Relaxed surfaces of PbBi2O6 (P-31m)

Miller indices refer to the conventional cell with roughly a = 5.6 Å, c = 5.3 Å. A slab's termination, or an adsorbate's site, needn't be the most stable one. Unless it was free, the lattice is the bulk crystal's, which may come from another functional.

A (11-22) slab (12 Bi, 36 O and 6 Pb atoms), relaxed in r2SCAN+rVV10 with the first 21 atoms held:
54
Lattice="7.6574 0 0 0 9.7 0 0 0 25.7059" pbc="T T F"
O 4.023 4.85 10.837
O 3.795 1.796 11.049
O 3.795 7.904 11.049
Bi 5.342 3.233 11.188
Pb 1.514 4.85 11.188
Bi 5.342 6.467 11.188
O 6.89 1.796 11.326
O 6.89 7.904 11.326
O 6.662 4.85 11.539
O 1.975 0 12.747
O 1.747 3.054 12.959
O 1.747 6.646 12.959
Pb 7.123 0 13.098
Bi 3.295 1.617 13.098
Bi 3.295 8.083 13.098
O 4.842 3.054 13.236
O 4.842 6.646 13.236
O 4.614 0 13.448
O 7.584 4.85 14.657
O 7.357 1.796 14.869
O 7.357 7.904 14.869
O 0.23 1.82 7.327
O 0.23 7.88 7.327
Bi 2.163 2.95 7.475
Bi 2.163 6.75 7.475
Pb 5.551 4.85 7.666
O 3.391 4.85 7.93
O 3.547 1.557 8.034
O 3.547 8.143 8.034
O 6 0 9.189
O 5.87 3.158 9.175
O 5.87 6.542 9.175
Bi 7.441 1.635 9.274
Bi 7.441 8.065 9.274
Pb 3.628 0 9.387
O 1.308 3.123 9.427
O 1.308 6.577 9.427
O 1.155 0 9.68
Pb 5.064 4.85 14.765
Bi 1.254 3.226 15.049
Bi 1.254 6.474 15.049
O 2.897 1.764 15.142
O 2.897 7.936 15.142
O 2.634 4.85 15.203
O 5.299 0 16.5
Pb 3.022 0 16.682
Bi 6.743 1.687 16.924
Bi 6.743 8.013 16.924
O 0.946 2.901 17.019
O 0.946 6.8 17.019
O 0.245 0 17.358
O 4.508 3.751 17.376
O 4.508 5.949 17.376
O 4.324 4.85 18.034

A (11-22) slab (12 Bi, 36 O and 6 Pb atoms), relaxed in r2SCAN+rVV10:
54
Lattice="7.6574 0 0 0 9.7 0 0 0 24.7099" pbc="T T F"
O 6.522 0 7.085
O 5.851 2.77 7.452
O 5.851 6.93 7.452
O 1.326 3.062 7.68
O 1.326 6.638 7.68
Pb 3.671 0 7.8
Bi 7.613 1.652 7.821
Bi 7.613 8.048 7.821
O 1.327 0 8.093
O 4.006 4.85 9.068
Pb 1.483 4.85 9.208
O 3.795 1.683 9.354
Bi 5.325 3.213 9.402
Bi 5.325 6.487 9.402
O 3.795 8.017 9.354
O 6.66 4.85 9.7
O 6.888 1.758 9.76
O 6.888 7.942 9.76
O 1.963 0 11.099
O 1.745 3.03 11.233
O 1.745 6.67 11.233
Bi 3.286 1.611 11.434
O 4.828 3.055 11.444
O 4.828 6.645 11.444
Bi 3.286 8.089 11.434
Pb 7.104 0 11.516
O 4.613 0 11.783
O 7.586 4.85 12.926
Pb 5.095 4.85 13.194
O 7.37 1.795 13.266
Bi 1.255 3.239 13.276
Bi 1.255 6.461 13.276
O 7.37 7.905 13.266
O 2.796 1.82 13.477
O 2.796 7.88 13.477
O 2.578 4.85 13.611
O 5.31 3.092 14.95
O 5.31 6.608 14.95
O 5.539 0 15.01
Bi 6.874 1.637 15.308
Bi 6.874 8.063 15.308
O 0.746 3.167 15.356
O 0.746 6.533 15.356
Pb 3.058 0 15.502
O 0.535 0 15.642
O 3.214 4.85 16.617
Bi 4.586 3.198 16.889
Pb 0.87 4.85 16.91
Bi 4.586 6.502 16.889
O 3.215 1.788 17.03
O 3.215 7.912 17.03
O 6.348 2.08 17.258
O 6.348 7.62 17.258
O 5.677 4.85 17.625

A (11-22) slab (18 Bi, 54 O and 9 Pb atoms), relaxed in r2SCAN+rVV10 with the first 27 atoms held:
81
Lattice="7.6574 0 0 0 9.7 0 0 0 30.439" pbc="T T F"
O 7.584 4.85 12.959
O 7.357 1.796 13.171
O 7.357 7.904 13.171
Bi 1.247 3.233 13.31
Pb 5.075 4.85 13.31
Bi 1.247 6.467 13.31
O 2.794 1.796 13.448
O 2.794 7.904 13.448
O 2.566 4.85 13.661
O 5.536 0 14.869
O 5.309 3.054 15.081
O 5.309 6.646 15.081
Pb 3.027 0 15.22
Bi 6.856 1.617 15.22
Bi 6.856 8.083 15.22
O 0.746 3.054 15.358
O 0.746 6.646 15.358
O 0.518 0 15.57
O 3.489 4.85 16.778
O 3.261 1.796 16.991
O 3.261 7.904 16.991
Bi 4.808 3.233 17.129
Pb 0.979 4.85 17.129
Bi 4.808 6.467 17.129
O 6.355 1.796 17.268
O 6.355 7.904 17.268
O 6.128 4.85 17.48
O 6.499 0 7.094
O 5.845 2.779 7.453
O 5.845 6.922 7.453
O 1.324 3.064 7.687
O 1.324 6.636 7.687
Pb 3.673 0 7.78
Bi 7.605 1.657 7.806
Bi 7.605 8.043 7.806
O 1.32 0 8.061
O 4.015 4.85 9.066
Pb 1.487 4.85 9.22
O 3.798 1.69 9.333
O 3.798 8.01 9.333
Bi 5.334 3.22 9.412
Bi 5.334 6.48 9.412
O 6.674 4.85 9.704
O 6.895 1.768 9.752
O 6.895 7.932 9.752
O 1.944 0 11.071
O 1.745 3.057 11.254
O 1.745 6.643 11.254
Bi 3.267 1.619 11.397
Bi 3.267 8.081 11.397
Pb 7.086 0 11.476
O 4.81 3.065 11.451
O 4.81 6.635 11.451
O 4.584 0 11.759
O 1.471 0 18.68
Pb 6.627 0 18.963
Bi 2.788 1.619 19.042
O 1.245 3.065 18.988
O 1.245 6.635 18.988
Bi 2.788 8.081 19.042
O 4.31 3.057 19.185
O 4.31 6.643 19.185
O 4.111 0 19.368
O 6.817 1.768 20.687
O 7.039 4.85 20.735
O 6.817 7.932 20.687
Bi 0.721 3.22 21.027
Bi 0.721 6.48 21.027
O 2.257 1.69 21.106
O 2.257 8.01 21.106
Pb 4.568 4.85 21.219
O 2.04 4.85 21.373
O 4.735 0 22.378
Bi 6.107 1.657 22.634
Bi 6.107 8.043 22.634
Pb 2.382 0 22.659
O 4.73 3.064 22.752
O 4.73 6.636 22.752
O 0.21 2.779 22.986
O 0.21 6.922 22.986
O 7.213 0 23.345
